Relaxed structures from a DFT study of these cases:
- a 2-atom Ru cluster on bare CoSi2(111), ending in a Si-Co-Si trilayer
- a single Ru adatom on bare CoSi2(111), ending in a Si-Co-Si trilayer
- a 3-atom Ru cluster on bare CoSi2(111), ending in a Si-Co-Si trilayer
- a 4-atom Ru cluster on bare CoSi2(111), ending in a Si-Co-Si trilayer
- a 5-atom Ru cluster on bare CoSi2(111), ending in a Si-Co-Si trilayer
- a 6-atom Ru cluster on bare CoSi2(111), ending in a Si-Co-Si trilayer

They can include metastable forms and reference structures, such as a clean host or a free molecule. Learned potentials proposed many of the starting structures, and made any amorphous part.

A slab (Co27Ru5Si54, net moment 2.4 μB), relaxed in RPBE with the first 27 atoms held:
86
Lattice="11.2586 0 0 -5.6293 9.7502 0 0 0 26.1" pbc="T T F"
Si 0 0 2
Si 3.753 0 2
Si 7.506 0 2
Si -1.876 3.25 2
Si 1.876 3.25 2
Si 5.629 3.25 2
Si -3.753 6.5 2
Si 0 6.5 2
Si 3.753 6.5 2
Co 0 2.167 2.766
Co 3.753 2.167 2.766
Co 7.506 2.167 2.766
Co -1.876 5.417 2.766
Co 1.876 5.417 2.766
Co 5.629 5.417 2.766
Co -3.753 8.667 2.766
Co 0 8.667 2.766
Co 3.753 8.667 2.766
Si 1.876 1.083 3.532
Si 5.629 1.083 3.532
Si 9.382 1.083 3.532
Si 0 4.333 3.532
Si 3.753 4.333 3.532
Si 7.506 4.333 3.532
Si -1.876 7.584 3.532
Si 1.876 7.584 3.532
Si 5.629 7.584 3.532
Si 3.756 2.183 5.045
Si 0.075 2.208 5.075
Si 7.458 2.182 5.068
Si -1.884 5.413 5.067
Si 1.898 5.407 5.056
Si 5.603 5.405 5.057
Si -3.756 8.66 5.066
Si -0.015 8.664 5.068
Si 3.752 8.657 5.069
Co 9.41 1.136 5.789
Co 1.931 1.079 5.948
Co 5.591 1.082 5.942
Co -1.891 7.573 5.92
Co 1.869 7.566 5.914
Co 5.615 7.559 5.934
Co 3.754 4.318 5.953
Co 7.469 4.335 5.966
Co 0.024 4.374 5.957
Si 0.008 0.009 6.647
Si 7.527 0.016 6.631
Si -1.858 3.287 6.708
Si 1.874 3.244 6.814
Si 5.595 3.22 6.842
Si -0.002 6.531 6.81
Si 3.734 6.482 6.787
Si 7.488 6.519 6.801
Si -1.86 9.716 6.834
Si 9.45 1.183 8.044
Si 7.494 4.387 8.228
Si -1.942 7.537 8.192
Si 1.903 0.998 8.297
Si 5.63 1.022 8.289
Si 3.741 4.296 8.302
Si -0.048 4.378 8.302
Si 1.856 7.613 8.257
Si 5.659 7.573 8.275
Co 7.685 0.093 8.887
Co 11.15 0.028 8.961
Co 9.354 3.204 9.081
Co 3.744 6.5 9.12
Co 1.817 3.206 9.152
Co 5.604 3.185 9.206
Co -3.733 6.58 9.244
Co -0.072 6.647 9.215
Co -1.792 9.566 9.266
Si 3.698 2.066 9.817
Si 1.826 5.431 9.782
Si 5.543 5.485 9.993
Si 3.72 8.565 10.029
Si -3.934 8.795 10.034
Si -0.013 2.182 10.059
Si -1.714 5.398 10.081
Si 0.346 8.818 10.107
Si 7.354 1.957 10.181
Ru 7.558 4.292 10.61
Ru 10.85 0.147 11.398
Ru 8.004 0.096 11.501
Ru 9.306 2.481 11.534
Ru 9.547 0.876 13.275

A slab (Co27Ru6Si54, net moment 5.2 μB), relaxed in r2SCAN+rVV10 with the first 27 atoms held:
87
Lattice="11.2586 0 0 -5.6293 9.7502 0 0 0 26.1" pbc="T T F"
Si 0 0 2
Si 3.753 0 2
Si 7.506 0 2
Si -1.876 3.25 2
Si 1.876 3.25 2
Si 5.629 3.25 2
Si -3.753 6.5 2
Si 0 6.5 2
Si 3.753 6.5 2
Co 0 2.167 2.766
Co 3.753 2.167 2.766
Co 7.506 2.167 2.766
Co -1.876 5.417 2.766
Co 1.876 5.417 2.766
Co 5.629 5.417 2.766
Co -3.753 8.667 2.766
Co 0 8.667 2.766
Co 3.753 8.667 2.766
Si 1.876 1.083 3.532
Si 5.629 1.083 3.532
Si 9.382 1.083 3.532
Si 0 4.333 3.532
Si 3.753 4.333 3.532
Si 7.506 4.333 3.532
Si -1.876 7.584 3.532
Si 1.876 7.584 3.532
Si 5.629 7.584 3.532
Si -0.017 2.182 5.041
Si 3.747 2.179 5.034
Si 7.492 2.175 5.037
Si -1.879 5.412 5.035
Si 1.863 5.424 5.047
Si 5.616 5.415 5.034
Si -3.756 8.669 5.037
Si 0.003 8.671 5.036
Si 3.731 8.674 5.041
Co 1.866 1.096 5.843
Co 5.619 1.093 5.842
Co 9.362 1.095 5.849
Co 7.492 4.338 5.842
Co -1.872 7.58 5.843
Co 5.613 7.586 5.843
Co -0.012 4.338 5.873
Co 3.748 4.336 5.856
Co 1.866 7.592 5.873
Si 3.753 0.013 6.626
Si 7.49 0.009 6.639
Si 11.226 0.019 6.631
Si 5.62 3.256 6.633
Si 9.367 3.259 6.639
Si 7.494 6.493 6.626
Si 1.869 3.276 6.662
Si 0.007 6.496 6.675
Si 3.727 6.494 6.662
Si -1.898 7.596 8.035
Si 1.85 1.103 8.055
Si 5.608 1.085 8.113
Si 9.371 1.09 8.134
Si 3.722 4.351 8.145
Si 7.493 4.35 8.113
Si 5.599 7.597 8.055
Si 0.021 4.352 8.171
Si 1.871 7.556 8.171
Co 11.22 0.022 8.934
Co 5.6 3.267 8.947
Co 3.75 0.02 8.953
Co 1.891 3.249 8.998
Co -1.881 3.271 8.95
Co -0.021 6.512 9.022
Co 3.761 6.488 8.998
Co 7.487 6.493 8.953
Co 1.856 9.743 8.95
Si 7.491 2.175 9.512
Si 1.871 5.42 9.556
Si -3.807 8.698 9.625
Si -0.107 2.203 9.704
Si 3.668 8.741 9.704
Si 3.908 2.186 9.869
Si -1.979 5.256 9.874
Si 5.69 5.273 9.869
Si 0.088 8.836 9.874
Ru 1.895 1.114 10.445
Ru -1.865 7.576 10.411
Ru 5.612 7.552 10.445
Ru 4.147 0.245 11.391
Ru 7.49 6.036 11.392
Ru -3.56 8.556 12.01

A slab (Co27Ru6Si54, net moment 4.4 μB), relaxed in r2SCAN+rVV10 with the first 27 atoms held:
87
Lattice="11.2586 0 0 -5.6293 9.7502 0 0 0 26.1" pbc="T T F"
Si 0 0 2
Si 3.753 0 2
Si 7.506 0 2
Si -1.876 3.25 2
Si 1.876 3.25 2
Si 5.629 3.25 2
Si -3.753 6.5 2
Si 0 6.5 2
Si 3.753 6.5 2
Co 0 2.167 2.766
Co 3.753 2.167 2.766
Co 7.506 2.167 2.766
Co -1.876 5.417 2.766
Co 1.876 5.417 2.766
Co 5.629 5.417 2.766
Co -3.753 8.667 2.766
Co 0 8.667 2.766
Co 3.753 8.667 2.766
Si 1.876 1.083 3.532
Si 5.629 1.083 3.532
Si 9.382 1.083 3.532
Si 0 4.333 3.532
Si 3.753 4.333 3.532
Si 7.506 4.333 3.532
Si -1.876 7.584 3.532
Si 1.876 7.584 3.532
Si 5.629 7.584 3.532
Si 0.003 2.18 5.032
Si 3.751 2.162 5.03
Si 7.508 2.171 5.026
Si -1.877 5.412 5.029
Si 1.868 5.409 5.029
Si 5.636 5.415 5.026
Si -3.746 8.667 5.031
Si -0.003 8.662 5.03
Si 3.752 8.665 5.037
Co 1.874 1.087 5.849
Co 5.634 1.085 5.835
Co 9.387 1.09 5.85
Co 3.755 4.332 5.848
Co 7.5 4.33 5.849
Co -1.874 7.58 5.849
Co -0.001 4.343 5.871
Co 1.868 7.57 5.858
Co 5.636 7.579 5.859
Si 3.755 0.004 6.617
Si 7.492 0 6.633
Si 5.639 3.241 6.647
Si 3.756 6.503 6.644
Si 0.022 0.001 6.661
Si 1.86 3.244 6.656
Si -1.885 3.265 6.663
Si -3.739 6.49 6.661
Si -0.016 6.506 6.684
Si 1.848 1.091 8.134
Si 5.648 1.09 8.098
Si 9.399 1.053 8.064
Si -0.022 4.342 8.148
Si 7.509 4.329 8.121
Si 3.712 4.377 8.056
Si -1.879 7.575 8.128
Si 1.928 7.588 8.08
Si 5.599 7.592 8.086
Co 3.751 0.011 8.907
Co 7.507 0.002 8.956
Co 9.356 3.248 8.985
Co 1.848 3.257 8.972
Co 5.627 3.258 8.955
Co -3.742 6.483 8.975
Co -0.01 6.537 9.023
Co 3.761 6.496 8.985
Co -5.622 9.747 8.985
Si -1.873 5.41 9.534
Si 3.734 2.051 9.676
Si 0.071 2.195 9.697
Si -3.646 8.729 9.671
Si 7.345 2.206 9.799
Si -0.135 8.839 9.815
Si 1.735 5.317 9.871
Si 5.815 5.303 9.946
Si 3.793 8.657 9.907
Ru 9.33 1.156 10.445
Ru 3.769 4.301 10.435
Ru 1.799 7.616 10.49
Ru 5.731 7.551 10.501
Ru 7.063 0.271 11.341
Ru 3.742 6.477 11.595

A slab (Co27Ru6Si54, net moment 5.5 μB), relaxed in r2SCAN+rVV10 with the first 27 atoms held:
87
Lattice="11.2586 0 0 -5.6293 9.7502 0 0 0 26.1" pbc="T T F"
Si 0 0 2
Si 3.753 0 2
Si 7.506 0 2
Si -1.876 3.25 2
Si 1.876 3.25 2
Si 5.629 3.25 2
Si -3.753 6.5 2
Si 0 6.5 2
Si 3.753 6.5 2
Co 0 2.167 2.766
Co 3.753 2.167 2.766
Co 7.506 2.167 2.766
Co -1.876 5.417 2.766
Co 1.876 5.417 2.766
Co 5.629 5.417 2.766
Co -3.753 8.667 2.766
Co 0 8.667 2.766
Co 3.753 8.667 2.766
Si 1.876 1.083 3.532
Si 5.629 1.083 3.532
Si 9.382 1.083 3.532
Si 0 4.333 3.532
Si 3.753 4.333 3.532
Si 7.506 4.333 3.532
Si -1.876 7.584 3.532
Si 1.876 7.584 3.532
Si 5.629 7.584 3.532
Si 0.003 2.176 5.029
Si 3.746 2.17 5.027
Si 7.496 2.178 5.033
Si -1.88 5.419 5.038
Si 1.87 5.409 5.029
Si 5.634 5.406 5.028
Si -3.742 8.668 5.029
Si -0.014 8.67 5.033
Si 3.757 8.664 5.03
Co 1.876 1.089 5.846
Co 5.616 1.091 5.849
Co 9.381 1.088 5.841
Co 3.748 4.331 5.847
Co 1.871 7.582 5.841
Co 5.641 7.577 5.841
Co 0.006 4.33 5.863
Co 7.501 4.333 5.87
Co -1.879 7.588 5.871
Si 0.011 0.007 6.629
Si 7.483 0.013 6.634
Si 3.752 6.487 6.629
Si 3.748 0.003 6.652
Si 1.88 3.248 6.652
Si -1.875 3.267 6.665
Si 5.624 3.252 6.653
Si -3.737 6.491 6.676
Si -0.014 6.49 6.665
Si 5.62 7.589 8.033
Si 1.868 1.08 8.115
Si 5.627 1.085 8.133
Si 9.365 1.1 8.056
Si 3.752 4.342 8.115
Si 1.854 7.59 8.055
Si -0.021 4.345 8.151
Si 7.535 4.347 8.164
Si -1.873 7.551 8.164
Co 7.478 0.016 8.929
Co 0.01 0.018 8.954
Co -1.855 3.24 8.996
Co 1.867 3.255 8.963
Co 5.634 3.264 8.959
Co 0.02 6.486 8.997
Co 3.742 6.482 8.955
Co 7.496 6.505 9.013
Co -1.886 9.74 8.958
Si 3.758 2.164 9.528
Si -1.872 5.414 9.556
Si 3.713 8.689 9.616
Si 7.416 2.198 9.7
Si -0.072 8.73 9.701
Si 0.133 2.2 9.848
Si 1.916 5.282 9.852
Si 5.555 5.254 9.869
Si -3.648 8.81 9.865
Ru 5.653 7.57 10.413
Ru 9.404 1.093 10.457
Ru 1.878 7.558 10.456
Ru 0.401 0.244 11.384
Ru 3.74 6.037 11.387
Ru 3.994 8.533 12.016

A slab (Co27Ru6Si54, net moment 2.1 μB), relaxed in RPBE with the first 27 atoms held:
87
Lattice="11.2586 0 0 -5.6293 9.7502 0 0 0 26.1" pbc="T T F"
Si 0 0 2
Si 3.753 0 2
Si 7.506 0 2
Si -1.876 3.25 2
Si 1.876 3.25 2
Si 5.629 3.25 2
Si -3.753 6.5 2
Si 0 6.5 2
Si 3.753 6.5 2
Co 0 2.167 2.766
Co 3.753 2.167 2.766
Co 7.506 2.167 2.766
Co -1.876 5.417 2.766
Co 1.876 5.417 2.766
Co 5.629 5.417 2.766
Co -3.753 8.667 2.766
Co 0 8.667 2.766
Co 3.753 8.667 2.766
Si 1.876 1.083 3.532
Si 5.629 1.083 3.532
Si 9.382 1.083 3.532
Si 0 4.333 3.532
Si 3.753 4.333 3.532
Si 7.506 4.333 3.532
Si -1.876 7.584 3.532
Si 1.876 7.584 3.532
Si 5.629 7.584 3.532
Si 7.514 2.173 5.048
Si -1.87 5.414 5.05
Si 0.007 2.172 5.059
Si 3.759 2.158 5.077
Si 1.874 5.406 5.061
Si 5.631 5.427 5.052
Si -3.75 8.664 5.055
Si 0 8.661 5.057
Si 3.749 8.666 5.067
Co 1.868 1.072 5.93
Co 5.66 1.076 5.921
Co 9.386 1.091 5.925
Co 0.001 4.337 5.937
Co 3.762 4.341 5.939
Co 7.501 4.343 5.881
Co -1.877 7.578 5.907
Co 1.866 7.567 5.939
Co 5.629 7.59 5.94
Si 3.767 0.004 6.728
Si 5.646 3.24 6.749
Si 0.006 0.003 6.794
Si 1.876 3.239 6.752
Si 9.368 3.268 6.753
Si -3.747 6.5 6.76
Si -0.019 6.502 6.782
Si 3.757 6.511 6.782
Si 1.891 9.735 6.777
Si 5.702 1.067 8.226
Si 9.398 1.079 8.197
Si 3.759 4.4 8.214
Si 7.517 4.359 8.168
Si -1.893 7.554 8.223
Si 1.926 7.569 8.216
Si 5.608 7.585 8.226
Si 1.839 1.055 8.258
Si -0.046 4.349 8.252
Co 1.838 3.241 9.078
Co 5.724 3.263 9.096
Co 9.304 3.259 9.122
Co 7.495 6.463 9.128
Co -1.849 9.73 9.054
Co 1.983 9.707 9.15
Co -0.03 6.53 9.158
Co 3.774 6.55 9.175
Co 5.57 9.727 9.187
Si -1.88 5.411 9.732
Si 3.76 2.038 9.819
Si 0.084 2.221 9.86
Si -3.63 8.718 9.858
Si 1.711 5.24 10.125
Si -0.093 8.968 10.136
Si 7.194 2.06 10.195
Si 5.847 5.269 10.265
Ru 3.78 4.254 10.621
Ru 9.362 1.275 10.67
Ru 1.735 7.539 10.654
Ru 5.755 7.559 10.716
Si 3.74 8.718 10.686
Ru 7.137 0.223 11.674
Ru 3.747 6.428 11.814

A slab (Co27Ru6Si54, net moment 2.9 μB), relaxed in RPBE with the first 27 atoms held:
87
Lattice="11.2586 0 0 -5.6293 9.7502 0 0 0 26.1" pbc="T T F"
Si 0 0 2
Si 3.753 0 2
Si 7.506 0 2
Si -1.876 3.25 2
Si 1.876 3.25 2
Si 5.629 3.25 2
Si -3.753 6.5 2
Si 0 6.5 2
Si 3.753 6.5 2
Co 0 2.167 2.766
Co 3.753 2.167 2.766
Co 7.506 2.167 2.766
Co -1.876 5.417 2.766
Co 1.876 5.417 2.766
Co 5.629 5.417 2.766
Co -3.753 8.667 2.766
Co 0 8.667 2.766
Co 3.753 8.667 2.766
Si 1.876 1.083 3.532
Si 5.629 1.083 3.532
Si 9.382 1.083 3.532
Si 0 4.333 3.532
Si 3.753 4.333 3.532
Si 7.506 4.333 3.532
Si -1.876 7.584 3.532
Si 1.876 7.584 3.532
Si 5.629 7.584 3.532
Si -0.001 2.177 5.053
Si 3.743 2.173 5.052
Si 7.496 2.175 5.061
Si -1.886 5.422 5.058
Si 1.867 5.412 5.053
Si 5.628 5.408 5.06
Si -3.746 8.672 5.06
Si -0.012 8.671 5.061
Si 3.753 8.666 5.064
Co 1.869 1.093 5.916
Co 5.613 1.093 5.916
Co 9.383 1.088 5.919
Co -0.007 4.337 5.912
Co 3.74 4.335 5.916
Co 7.502 4.334 5.939
Co -1.879 7.587 5.939
Co 1.873 7.58 5.919
Co 5.636 7.58 5.929
Si 7.482 0.013 6.745
Si 0.008 0.01 6.764
Si 3.741 0.004 6.757
Si -1.877 3.264 6.77
Si 1.866 3.256 6.761
Si 5.619 3.258 6.757
Si -3.736 6.49 6.784
Si -0.012 6.494 6.771
Si 3.748 6.489 6.765
Si 1.857 1.096 8.226
Si 5.622 1.087 8.233
Si 9.375 1.097 8.186
Si 3.732 4.344 8.226
Si -0.039 4.356 8.219
Si 1.862 7.583 8.187
Si 5.621 7.589 8.174
Si 7.544 4.342 8.269
Si -1.865 7.546 8.269
Co 0.013 0.025 9.129
Co 7.477 0.016 9.076
Co 1.815 3.286 9.126
Co 5.631 3.273 9.105
Co 3.738 6.476 9.13
Co -1.895 9.737 9.105
Co -1.834 3.234 9.157
Co 0.036 6.471 9.158
Co 7.501 6.503 9.158
Si 3.733 2.179 9.71
Si -1.874 5.416 9.748
Si 7.396 2.209 9.896
Si -0.091 8.741 9.896
Si 3.714 8.689 9.862
Si 0.171 2.171 10.146
Si 5.525 5.233 10.1
Si 1.958 5.266 10.147
Si -3.646 8.849 10.099
Ru 5.673 7.559 10.607
Ru 9.375 1.115 10.673
Ru 1.846 7.573 10.673
Ru 0.399 0.233 11.652
Ru 3.751 6.039 11.652
Ru 4.011 8.52 12.263
